Relaxed structures from a DFT study of randomly placed interstitial C atoms in Co (P63/mmc); 3.1 per 100 lattice sites, begun with parallel moments

They can include metastable forms, forms that only their symmetry keeps from distorting, and reference structures, such as a clean host or a free molecule. Many lattices were held, and may come from another functional. Learned potentials proposed many of the starting structures, and made any amorphous part.

A periodic cell (6 C and 192 Co atoms, net moment 288.6 μB), relaxed in PBEsol with the lattice free:
198
Lattice="11.1078 2.1395 3.9905 4.9347 -0.003 -11.9637 -2.4694 12.8375 0.0025" pbc="T T T"
Co 4.933 1.425 -11.003
Co 7.407 1.436 -10.995
Co 6.174 3.573 -10.972
Co 4.95 5.725 -10.95
Co 3.704 7.847 -10.961
Co 6.166 7.846 -10.964
Co 4.937 9.962 -10.986
Co 3.69 12.106 -10.992
Co 6.125 0.739 -9.071
Co 3.727 0.675 -8.988
Co 9.86 2.843 -8.989
Co 12.339 2.819 -8.985
Co 4.952 2.864 -9.004
Co 7.409 2.882 -8.997
Co 3.711 5.025 -8.981
Co 6.168 4.999 -8.975
Co 8.629 4.996 -8.977
Co 11.068 4.984 -8.974
Co 2.465 7.139 -8.974
Co 4.938 7.146 -8.971
Co 7.396 7.129 -8.966
Co 9.856 7.143 -8.964
Co 3.701 9.258 -8.979
Co 6.172 9.261 -8.976
Co 8.637 9.271 -8.958
Co 11.093 9.29 -8.956
Co 4.935 11.328 -9.033
Co 2.446 11.375 -8.989
Co 7.428 11.389 -8.98
Co 9.873 11.413 -8.957
Co 8.64 13.541 -8.971
Co 6.231 13.576 -9.025
Co 12.269 7.2 -8.933
C 4.925 12.83 -7.971
Co 4.984 1.399 -7.033
Co 9.903 1.428 -6.969
Co 11.042 3.53 -7.036
Co 13.641 3.491 -7.011
Co 6.194 3.596 -6.995
Co 8.64 3.576 -6.991
Co 3.727 3.659 -7.013
Co 2.464 5.726 -6.983
Co 4.937 5.733 -6.99
Co 7.405 5.714 -6.985
Co 9.847 5.734 -6.988
Co 14.845 5.723 -6.974
Co 12.325 5.792 -7.005
Co 3.697 7.843 -6.978
Co 6.175 7.851 -6.986
Co 8.639 7.85 -6.974
Co 11.088 7.872 -6.956
Co 13.571 7.875 -6.96
Co 4.933 9.942 -6.978
Co 2.459 9.961 -6.982
Co 7.411 9.974 -6.984
Co 9.869 9.992 -6.968
Co 12.339 9.985 -6.965
Co 1.222 12.077 -6.987
Co 8.648 12.113 -6.978
Co 11.117 12.113 -6.972
Co 13.58 12.105 -6.979
Co 9.876 14.216 -6.986
Co 12.355 14.237 -6.982
Co 7.418 1.503 -6.93
Co 3.635 12.066 -6.923
Co 6.232 12.075 -6.927
C 3.699 2.14 -5.977
C 12.344 4.271 -5.978
Co 6.181 0.706 -4.976
Co 12.316 2.748 -4.951
Co 9.85 2.835 -4.978
Co 7.413 2.892 -4.986
Co 1.23 5.005 -4.986
Co 3.683 5.027 -4.997
Co 6.17 5.002 -5.007
Co 8.648 4.992 -5.006
Co 2.458 7.138 -4.987
Co 7.419 7.147 -5.007
Co 9.869 7.141 -4.978
Co 4.924 7.151 -5.005
Co 12.339 7.173 -4.97
Co 1.232 9.263 -4.98
Co 3.698 9.264 -4.988
Co 6.173 9.284 -5.008
Co 8.642 9.275 -4.987
Co 11.103 9.279 -4.976
Co -0.001 11.391 -4.972
Co 2.439 11.375 -4.974
Co 4.935 11.377 -4.982
Co 7.434 11.385 -4.986
Co 9.879 11.411 -4.979
Co 12.344 11.4 -4.98
Co 8.639 13.522 -4.976
Co 11.107 13.526 -4.983
Co 6.195 13.553 -4.982
Co 3.701 0.626 -4.928
Co 2.406 2.891 -4.922
Co 5.003 2.898 -4.929
Co 11.043 5.032 -4.928
Co 13.641 5.045 -4.948
Co 7.466 5.674 -3.05
Co 6.171 7.92 -3.054
Co 2.451 1.415 -2.974
Co 4.912 1.434 -2.98
Co 7.414 1.502 -3.039
Co 13.512 3.507 -3.022
Co 1.228 3.581 -2.971
Co 3.693 3.579 -2.973
Co 6.18 3.556 -2.979
Co 8.651 3.571 -2.982
Co 11.093 3.556 -2.976
Co 2.453 5.71 -2.988
Co 4.863 5.68 -3.049
Co 9.872 5.718 -2.973
Co 12.325 5.74 -2.982
Co 1.224 7.843 -2.988
Co 3.667 7.857 -2.998
Co 8.67 7.865 -3.003
Co 11.108 7.856 -2.983
Co 0.002 9.981 -2.985
Co 2.458 9.971 -2.983
Co 4.928 9.957 -3
Co 7.411 9.982 -2.993
Co 9.874 9.99 -2.99
Co 12.335 9.983 -2.985
Co 1.219 12.102 -2.966
Co 3.63 12.081 -3.034
Co 6.241 12.077 -3.04
Co 8.651 12.112 -2.98
Co 11.113 12.113 -2.984
Co 9.867 14.231 -2.97
Co 7.438 14.269 -2.991
C 6.164 6.423 -1.992
C 4.942 12.831 -1.992
Co 1.23 0.7 -1.011
Co 3.686 0.703 -0.997
Co 0.027 2.837 -0.995
Co 2.463 2.849 -0.996
Co 4.92 2.844 -0.99
Co 9.883 2.846 -0.992
Co 12.315 2.822 -0.976
Co 7.405 2.866 -0.978
Co 6.138 4.909 -0.956
Co 1.234 5.003 -0.991
Co 3.664 4.985 -0.989
Co 8.661 4.965 -0.998
Co 11.117 4.991 -1.006
Co -0.002 7.144 -0.993
Co 2.45 7.134 -0.991
Co 9.895 7.146 -1.002
Co 7.47 7.181 -0.96
Co -1.233 9.271 -0.999
Co 1.235 9.268 -0.998
Co 3.691 9.267 -0.984
Co 6.171 9.295 -0.981
Co 8.648 9.293 -1.006
Co 11.103 9.279 -0.996
Co -0.006 11.399 -0.996
Co 2.438 11.39 -0.975
Co 7.433 11.394 -0.979
Co 9.88 11.411 -0.99
Co 8.646 13.538 -0.979
Co 4.861 7.172 -0.94
Co 4.929 11.335 -0.929
Co 3.634 13.58 -0.943
Co 6.239 13.579 -0.932
Co 9.937 5.669 0.948
Co 4.93 1.433 0.994
Co 7.406 1.424 1.02
Co 6.157 3.544 1.011
Co 8.644 3.526 0.995
Co 3.699 3.575 0.992
Co 11.114 3.56 0.996
Co 2.458 5.712 1.005
Co 4.909 5.704 1.021
Co 7.34 5.655 0.968
Co 3.675 7.854 1.023
Co 6.135 7.876 1.01
Co 8.656 7.944 0.97
Co 11.128 7.868 0.996
Co 2.464 9.98 1.004
Co 4.927 9.976 1.03
Co 7.4 9.995 1.011
Co 9.874 10.001 1
Co 1.238 12.114 0.984
Co 3.69 12.115 1.019
Co 6.178 12.117 1.023
Co 8.642 12.115 1.006
Co 9.87 14.249 1.007
Co 7.425 14.257 1.019
C 8.637 6.426 2.002
Co 9.889 2.823 2.974
Co 8.654 4.906 3.028
Co 8.639 9.315 3.011
Co 7.405 11.413 2.998
Co 6.179 13.542 2.999
Co 8.645 13.532 2.996
Co 9.938 7.179 3.053

A periodic cell (6 C and 192 Co atoms, net moment 289.1 μB), relaxed in PBEsol with the lattice free:
198
Lattice="1.2324 -2.1404 11.9748 -11.1041 -6.4123 0.0029 6.1742 -10.6946 -3.9916" pbc="T T T"
Co -4.856 -15.645 -3.103
Co 3.619 -9.302 -3.074
Co -2.414 -15.652 -3.014
Co -3.659 -13.511 -3.019
Co -1.217 -13.53 -2.993
Co 1.22 -13.54 -2.972
Co 4.88 -11.473 -3.05
Co 0.002 -11.401 -2.99
Co 2.448 -11.419 -2.988
C -4.9 -17.153 -1.996
C -6.175 -14.923 -2.019
Co -6.11 -12.042 -1.063
Co 2.397 -5.68 -1.076
Co -3.603 -16.347 -0.962
Co 0.004 -14.264 -0.989
Co -4.844 -14.205 -0.961
Co -2.44 -14.24 -0.996
Co -3.659 -12.111 -1.024
Co -1.223 -12.114 -0.997
Co 1.219 -12.136 -0.986
Co 3.662 -12.149 -0.981
Co -4.907 -9.966 -1.028
Co -2.461 -9.974 -1.001
Co -0.016 -9.993 -0.993
Co 2.417 -10.027 -0.977
Co -7.402 -9.934 -1.041
Co -1.25 -7.854 -0.992
Co 1.172 -7.865 -1.004
Co 3.572 -7.927 -0.991
Co -6.156 -7.821 -1.026
Co -3.701 -7.843 -1.001
Co 0.006 -5.72 -0.989
Co 1.239 -3.561 -1.006
Co 4.874 -10.019 -0.906
Co -2.477 -5.777 -0.933
C -7.39 -12.831 0.002
Co -4.821 -11.423 0.95
Co -6.157 -9.192 0.933
Co -9.79 -7.138 0.913
Co -4.914 -15.674 1.044
Co -2.436 -15.664 1.021
Co -3.663 -13.543 1.023
Co -1.215 -13.536 1.005
Co 1.232 -13.549 1.003
Co -2.439 -11.406 0.998
Co 0.007 -11.41 1.002
Co 2.451 -11.421 1.02
Co 4.897 -11.421 1.048
Co -7.505 -11.331 1.006
Co -3.665 -9.25 0.99
Co -1.228 -9.27 1.004
Co 1.219 -9.277 1.013
Co -8.656 -9.232 0.979
Co -7.379 -7.112 0.989
Co -4.922 -7.118 0.999
Co -2.469 -7.144 1.023
Co -0.019 -7.137 1.009
Co -6.155 -4.983 1.001
Co -3.714 -4.997 1.023
Co -1.242 -5.002 1.02
Co 1.185 -4.982 1.015
Co 0.007 -2.87 1.011
Co -2.49 -2.85 1.021
Co -6.113 -13.608 1.07
Co 3.674 -9.307 1.066
Co 2.385 -7.149 1.078
C -6.122 -10.692 2.005
Co -3.685 -16.362 3.015
Co -1.209 -16.387 2.998
Co -4.909 -14.267 3.031
Co -2.446 -14.25 3.003
Co 0.006 -14.255 2.997
Co 2.456 -14.261 2.993
Co -3.663 -12.128 3.014
Co -1.224 -12.118 2.997
Co 1.223 -12.126 3.002
Co 3.676 -12.122 3.005
Co -2.448 -9.979 2.996
Co 0.001 -9.99 2.998
Co 2.453 -9.994 3.014
Co 4.926 -9.98 3.017
Co -7.452 -9.931 3.045
Co -1.235 -7.85 3.003
Co 1.216 -7.861 3.021
Co 3.697 -7.863 3.026
Co -8.604 -7.839 2.989
Co -6.158 -7.808 2.999
Co -3.692 -7.84 3.004
Co -7.383 -5.692 2.993
Co -4.93 -5.705 2.995
Co -2.475 -5.715 3.005
Co -0.014 -5.713 3
Co 2.43 -5.725 3.031
Co -3.718 -3.577 3.005
Co -1.261 -3.591 2.994
Co 1.23 -3.584 2.992
Co -6.159 -12.184 3.082
Co 6.1 -12.082 3.068
Co -4.853 -9.936 3.07
Co -0.019 -1.513 3.053
Co -3.691 -17.8 4.999
Co -4.933 -15.681 4.993
Co -2.448 -15.671 4.987
Co 0.01 -15.672 4.99
Co -6.164 -13.566 5.017
Co -3.682 -13.54 4.994
Co -1.218 -13.536 4.99
Co 1.235 -13.539 4.992
Co 3.689 -13.541 4.988
Co -7.401 -11.418 5.014
Co -4.913 -11.413 5.014
Co -2.451 -11.404 4.994
Co 0 -11.405 4.992
Co 2.452 -11.409 4.993
Co 4.91 -11.404 5.013
Co -8.566 -9.305 4.986
Co -6.147 -9.255 5.011
Co -3.668 -9.265 5.012
Co -1.226 -9.273 4.994
Co 1.229 -9.277 4.994
Co 3.693 -9.275 4.998
Co -7.366 -7.107 4.99
Co -4.925 -7.125 4.992
Co -2.469 -7.14 4.987
Co -0.005 -7.14 4.992
Co 2.464 -7.143 5
Co -9.847 -7.05 4.966
Co -6.16 -4.984 4.994
Co -3.705 -4.996 4.996
Co -1.251 -5.011 4.989
Co 1.23 -5.033 4.993
Co -2.49 -2.865 4.994
Co -0.071 -2.929 4.97
C 1.216 -2.134 6.008
Co -3.678 -16.364 6.929
Co -1.221 -16.381 6.974
Co 0.005 -14.253 6.985
Co 2.452 -14.256 6.988
Co -4.919 -14.229 6.953
Co -2.449 -14.244 6.972
Co -6.163 -12.119 6.989
Co -3.689 -12.107 6.975
Co -1.229 -12.113 6.983
Co 1.223 -12.118 6.986
Co 3.675 -12.131 6.963
Co 6.167 -12.12 6.951
Co -7.368 -9.992 7
Co -4.922 -9.977 6.99
Co -2.459 -9.982 6.986
Co -0.001 -9.987 6.984
Co 2.459 -9.991 6.981
Co 4.926 -9.969 6.962
Co -1.239 -7.863 6.966
Co 1.242 -7.859 6.964
Co -8.563 -7.799 7.045
Co -6.152 -7.835 6.981
Co -3.712 -7.848 6.971
Co 3.701 -7.845 6.977
Co -4.938 -5.703 6.983
Co -2.488 -5.705 6.968
Co 0.001 -5.716 6.968
Co 2.471 -5.718 6.976
Co -1.277 -3.571 6.978
Co 1.231 -3.647 7.044
Co -4.92 -15.598 8.884
Co -6.161 -13.523 8.948
Co -3.669 -13.518 8.947
Co 3.655 -9.261 8.943
Co -2.53 -7.164 8.923
Co 0.056 -7.171 8.921
Co -1.239 -4.922 8.924
Co -1.213 -13.527 8.97
Co -7.404 -11.404 8.971
Co -4.929 -11.398 8.962
Co -2.458 -11.397 8.979
Co 0 -11.402 8.982
Co 2.45 -11.42 8.979
Co -8.621 -9.265 8.986
Co -6.159 -9.257 8.971
Co -3.7 -9.268 8.971
Co -1.232 -9.294 8.972
Co 1.23 -9.276 8.975
Co -7.378 -7.106 8.991
Co -4.937 -7.124 8.979
Co 2.459 -7.125 8.955
Co -3.73 -4.973 8.972
Co 1.257 -4.993 8.991
Co -0.016 -2.849 8.997
C -1.238 -6.418 9.986
Co -7.38 -9.978 10.934
Co -8.6 -7.827 10.923
Co -3.726 -7.852 10.984
Co -6.158 -7.836 10.968
Co -4.949 -5.698 10.98
Co -2.541 -5.666 11.038
Co 0.057 -5.662 11.042
Co 1.245 -3.568 10.954
Co -1.26 -3.539 10.962

A periodic cell (6 C and 192 Co atoms, net moment 288.2 μB), relaxed in PBEsol with the lattice free:
198
Lattice="-4.9399 8.5542 7.9814 -4.9363 -8.55 7.9793 9.8736 -0.0011 7.9789" pbc="T T T"
Co -0.004 -1.425 3.005
Co -1.248 0.705 2.988
Co 1.23 0.702 2.991
Co -0.07 1.387 4.935
Co 2.528 1.383 4.937
Co -2.452 -2.841 5.016
Co 0 -2.85 4.992
Co -1.243 -0.719 4.999
Co 1.226 -0.742 4.99
Co 3.699 -0.725 4.99
Co -2.472 1.419 4.99
Co -1.25 3.573 4.977
C 1.229 2.141 5.988
Co -2.472 -5.69 6.988
Co -3.699 -3.555 7.003
Co -1.238 -3.566 6.982
Co 1.228 -3.558 6.964
Co -2.468 -1.426 6.992
Co -0.005 -1.437 6.983
Co 2.464 -1.43 6.981
Co 4.931 -1.411 6.966
Co 1.226 0.64 7.041
Co -3.702 0.705 6.989
Co -1.262 0.696 6.995
Co 3.719 0.695 6.998
Co 6.164 0.716 6.998
Co -2.456 2.835 6.999
Co -0.066 2.89 7.045
Co 2.529 2.883 7.047
Co -1.235 4.989 6.987
Co -3.641 5.023 7.054
Co 1.215 -4.983 8.942
Co 2.438 -2.819 8.943
Co 4.947 -2.772 8.903
Co -4.943 -7.126 8.998
Co -2.492 -7.107 8.99
Co -3.698 -4.977 8.988
Co -1.241 -4.974 8.979
Co -4.937 -2.843 8.975
Co -2.469 -2.84 8.971
Co -0.02 -2.841 8.957
Co -3.695 -0.71 8.977
Co -1.234 -0.709 8.974
Co 1.227 -0.72 8.99
Co 3.702 -0.705 8.978
Co 6.168 -0.697 8.992
Co 8.631 -0.715 8.998
Co -4.931 1.408 8.992
Co -2.468 1.426 8.983
Co -0.014 1.425 8.993
Co 2.474 1.415 8.994
Co 4.936 1.423 8.994
Co 7.401 1.428 8.982
Co -3.693 3.555 9.001
Co -1.25 3.571 9.004
Co 1.231 3.575 8.995
Co 3.713 3.566 8.998
Co -4.935 5.714 9.009
Co -2.465 5.702 9.014
Co -0.002 5.672 8.991
Co -3.714 7.838 9.009
Co 2.42 -5.784 10.918
Co -3.705 -3.541 10.947
Co 1.169 -3.52 10.914
Co -1.237 -7.842 10.976
Co -4.943 -5.691 10.958
Co -2.464 -5.69 10.961
Co -0.035 -5.697 10.981
Co -6.17 -3.561 10.965
Co -1.247 -3.553 10.963
Co 6.229 -3.529 11.04
Co 3.703 -3.44 10.973
Co -4.931 -1.421 10.958
Co -2.466 -1.419 10.963
Co -0.013 -1.417 10.968
Co 2.455 -1.377 10.967
Co 4.95 -1.378 10.991
Co 7.409 -1.418 10.991
Co -6.161 0.717 10.962
Co -3.696 0.714 10.962
Co -1.234 0.717 10.956
Co 1.225 0.719 10.968
Co 3.7 0.719 10.97
Co 6.175 0.72 10.983
Co 2.449 2.839 10.956
Co 4.94 2.836 10.958
Co 7.421 2.841 10.959
Co -4.934 2.854 10.978
Co -2.473 2.855 10.969
Co -0.01 2.853 10.971
Co -6.163 4.998 10.994
Co -3.702 4.993 10.987
Co -1.235 4.99 10.984
Co 1.231 4.982 10.969
Co 3.691 4.989 10.954
Co -2.487 7.121 11.003
Co -0.008 7.107 10.994
C 2.451 -4.292 11.985
Co -3.703 -4.911 12.908
Co -4.936 -2.853 12.938
Co -6.168 -0.711 12.944
Co -3.686 -0.72 12.93
Co -1.232 -0.706 12.947
Co -4.933 1.443 12.936
Co -2.454 1.433 12.928
Co -0.001 1.43 12.948
Co 3.639 3.531 12.902
Co 6.234 3.527 12.91
Co -1.24 3.565 12.947
Co 1.22 3.556 12.946
Co 4.942 5.759 12.918
Co -0.007 -7.136 12.983
Co 2.441 -7.138 12.998
Co -1.225 -4.975 12.967
Co 1.161 -5.028 13.048
Co 6.189 -4.99 12.999
Co -7.373 -2.835 12.959
Co -2.468 -2.84 12.952
Co -0.03 -2.834 12.971
Co 2.452 -2.773 13.04
Co 4.969 -2.817 13.008
Co 1.228 -0.703 12.958
Co 3.701 -0.704 12.972
Co 6.176 -0.704 12.981
Co 2.461 1.416 12.95
Co 4.935 1.401 12.959
Co -7.388 1.458 12.96
Co -6.169 3.572 12.969
Co -3.709 3.57 12.953
Co -2.474 5.698 12.971
Co -0.005 5.698 12.962
Co 2.434 5.711 12.969
Co 1.222 7.837 12.98
Co 3.761 -5.009 13.059
C 4.933 4.273 13.971
Co -4.937 -1.498 14.897
Co -2.44 -1.439 14.935
Co 0.007 -1.421 14.943
Co -3.647 0.741 14.874
Co -1.225 0.715 14.923
Co 1.241 0.712 14.936
Co -6.237 0.76 14.906
Co -0.004 2.836 14.923
Co 2.458 2.826 14.93
Co -4.943 2.883 14.942
Co -2.48 2.851 14.91
Co -1.249 4.997 14.933
Co 1.231 4.992 14.941
Co 3.684 -7.833 15.007
Co -0.008 -5.708 14.996
Co 2.47 -5.708 14.999
Co 4.95 -5.692 15.026
Co -1.23 -3.56 14.958
Co 1.223 -3.557 14.979
Co -3.697 -3.541 14.963
Co 3.714 -3.549 14.989
Co -7.415 -1.437 14.985
Co 2.473 -1.413 14.976
Co 4.943 -1.419 14.969
Co -8.637 0.726 15.004
Co 3.708 0.7 14.951
Co 4.934 2.772 15.021
Co 3.636 5.032 15.026
Co 2.436 7.128 14.994
Co 4.93 7.147 15.006
C -4.936 0.001 15.953
Co 0.002 -2.864 16.925
Co -1.236 -0.728 16.915
Co 1.257 -0.721 16.922
Co -2.463 1.428 16.899
Co 0.003 1.402 16.904
Co 2.499 1.423 16.923
Co -1.296 3.533 16.864
Co 1.306 3.517 16.879
Co 1.239 -4.989 16.965
Co 3.706 -4.983 16.974
Co -2.461 -2.859 16.956
Co 2.471 -2.853 16.958
Co -3.641 -0.759 17.004
Co -6.232 -0.745 17.022
Co 3.714 -0.716 16.953
Co -4.94 1.506 17.001
Co 3.707 3.558 16.976
Co 2.479 5.723 16.984
C 0.013 4.262 17.934
Co 1.247 -3.564 18.931
Co 0.007 -1.482 18.862
Co 2.503 -1.442 18.934
Co -1.308 0.724 18.88
Co 1.303 0.732 18.874
Co -2.488 -1.452 18.959
Co -3.712 0.709 18.971
Co 0.027 2.777 18.988
Co 2.501 2.844 18.951
C 0 0.006 19.948
Co -1.298 -0.737 21.019
Co 1.306 -0.73 21.007
Co 0.004 1.478 21.052
